Relaxed structures from a DFT study of these cases:
- Cu in place of one Co atom in the top plane of the ferromagnetic Co(0001) surface
- Cu in place of one Co atom 1.9 Å below the ferromagnetic Co(0001) surface
- Cu in place of one Co atom 4.0 Å below the ferromagnetic Co(0001) surface

They can include metastable forms, forms that only their symmetry keeps from distorting, and reference structures, such as a clean host or a free molecule. Many lattices were held, and may come from another functional. Learned potentials proposed many of the starting structures, and made any amorphous part.

A slab (53 Co and 1 Cu atoms, net moment 83.2 μB), relaxed in rev-vdW-DF2 with the first 18 atoms held:
54
Lattice="7.4199 0 0 -3.7099 6.4258 0 0 0 23.5" pbc="T T F"
Co 0 1.428 5.5
Co 2.473 1.428 5.5
Co 4.947 1.428 5.5
Co -1.237 3.57 5.5
Co 1.237 3.57 5.5
Co 3.71 3.57 5.5
Co -2.473 5.712 5.5
Co 0 5.712 5.5
Co 2.473 5.712 5.5
Co 1.237 0.714 7.497
Co 3.71 0.714 7.497
Co 6.183 0.714 7.497
Co 0 2.856 7.497
Co 2.473 2.856 7.497
Co 4.947 2.856 7.497
Co -1.237 4.998 7.497
Co 1.237 4.998 7.497
Co 3.71 4.998 7.497
Co 0.002 1.429 9.516
Co 2.473 1.426 9.51
Co 4.944 1.429 9.516
Co -1.237 3.569 9.512
Co 1.235 3.571 9.51
Co 3.712 3.571 9.51
Co -2.474 5.712 9.512
Co 0.001 5.712 9.512
Co 2.473 5.71 9.516
Co 1.234 0.711 11.497
Co 3.712 0.711 11.497
Co 6.183 0.714 11.484
Co -0.004 2.855 11.497
Co 2.473 2.856 11.479
Co 4.95 2.856 11.497
Co -1.237 4.998 11.481
Co 1.235 5.001 11.497
Co 3.711 5.001 11.497
Co -0.001 1.428 13.506
Co 2.473 1.429 13.498
Co 4.946 1.428 13.506
Co -1.237 3.579 13.513
Co 1.237 3.569 13.498
Co 3.709 3.57 13.498
Co -2.467 5.708 13.513
Co -0.008 5.708 13.513
Co 2.473 5.713 13.506
Co 1.228 0.723 15.447
Co 3.718 0.723 15.447
Co 0.003 2.845 15.447
Co 4.943 2.845 15.447
Co 2.473 2.856 15.428
Co 1.247 5.001 15.447
Co 3.698 5.001 15.447
Co 6.183 0.714 15.454
Cu -1.238 4.998 15.636

A slab (53 Co and 1 Cu atoms, net moment 83.3 μB), relaxed in rev-vdW-DF2 with the first 18 atoms held:
54
Lattice="7.4199 0 0 -3.7099 6.4258 0 0 0 23.5" pbc="T T F"
Co 0 1.428 5.5
Co 2.473 1.428 5.5
Co 4.947 1.428 5.5
Co -1.237 3.57 5.5
Co 1.237 3.57 5.5
Co 3.71 3.57 5.5
Co -2.473 5.712 5.5
Co 0 5.712 5.5
Co 2.473 5.712 5.5
Co 1.237 0.714 7.497
Co 3.71 0.714 7.497
Co 6.183 0.714 7.497
Co 0 2.856 7.497
Co 2.473 2.856 7.497
Co 4.947 2.856 7.497
Co -1.237 4.998 7.497
Co 1.237 4.998 7.497
Co 3.71 4.998 7.497
Co 0 1.428 9.497
Co 2.473 1.427 9.518
Co 4.947 1.427 9.518
Co -1.236 3.57 9.518
Co 1.236 3.57 9.518
Co 3.71 3.57 9.517
Co -2.472 5.712 9.518
Co 0 5.712 9.513
Co 2.472 5.712 9.518
Co 1.242 0.711 11.478
Co 3.71 0.712 11.492
Co 6.178 0.711 11.478
Co 0 2.862 11.478
Co 2.474 2.856 11.498
Co 4.946 2.856 11.498
Co -1.235 4.999 11.492
Co 1.235 4.999 11.492
Co 3.71 4.997 11.498
Cu 0 1.427 13.49
Co 2.492 1.422 13.521
Co 4.928 1.421 13.521
Co -1.241 3.589 13.521
Co 1.24 3.589 13.521
Co 3.71 3.57 13.517
Co -2.458 5.698 13.521
Co 0 5.712 13.525
Co 2.458 5.698 13.521
Co 1.251 0.706 15.484
Co 3.71 0.708 15.484
Co 6.169 0.706 15.484
Co 0 2.872 15.484
Co 2.474 2.856 15.459
Co 4.946 2.856 15.459
Co -1.232 5 15.484
Co 1.232 5 15.484
Co 3.71 4.997 15.46

A slab (53 Co and 1 Cu atoms, net moment 83.3 μB), relaxed in rev-vdW-DF2 with the first 18 atoms held:
54
Lattice="7.4199 0 0 -3.7099 6.4258 0 0 0 23.5" pbc="T T F"
Co 0 1.428 5.5
Co 2.473 1.428 5.5
Co 4.947 1.428 5.5
Co -1.237 3.57 5.5
Co 1.237 3.57 5.5
Co 3.71 3.57 5.5
Co -2.473 5.712 5.5
Co 0 5.712 5.5
Co 2.473 5.712 5.5
Co 1.237 0.714 7.497
Co 3.71 0.714 7.497
Co 6.183 0.714 7.497
Co 0 2.856 7.497
Co 2.473 2.856 7.497
Co 4.947 2.856 7.497
Co -1.237 4.998 7.497
Co 1.237 4.998 7.497
Co 3.71 4.998 7.497
Co 0 1.428 9.512
Co 2.473 1.43 9.516
Co 4.946 1.428 9.512
Co -1.237 3.563 9.498
Co 1.238 3.569 9.516
Co 3.708 3.569 9.516
Co -2.48 5.716 9.498
Co 0.006 5.716 9.498
Co 2.473 5.712 9.512
Co 1.223 0.725 11.495
Co 3.723 0.725 11.495
Co 6.183 0.714 11.493
Co 0.002 2.84 11.495
Co 4.944 2.84 11.495
Co 2.473 2.856 11.493
Cu -1.237 4.998 11.516
Co 1.252 5.004 11.495
Co 3.694 5.004 11.495
Co -0.002 1.427 13.526
Co 2.473 1.427 13.518
Co 4.948 1.427 13.526
Co -1.237 3.56 13.54
Co 1.235 3.571 13.518
Co 3.711 3.571 13.518
Co -2.483 5.717 13.54
Co 0.009 5.717 13.54
Co 2.473 5.714 13.526
Co 1.237 0.715 15.466
Co 3.709 0.715 15.466
Co 6.183 0.714 15.471
Co 0.001 2.856 15.466
Co 2.473 2.856 15.458
Co 4.945 2.856 15.466
Co -1.237 4.998 15.482
Co 1.237 4.997 15.466
Co 3.709 4.997 15.466
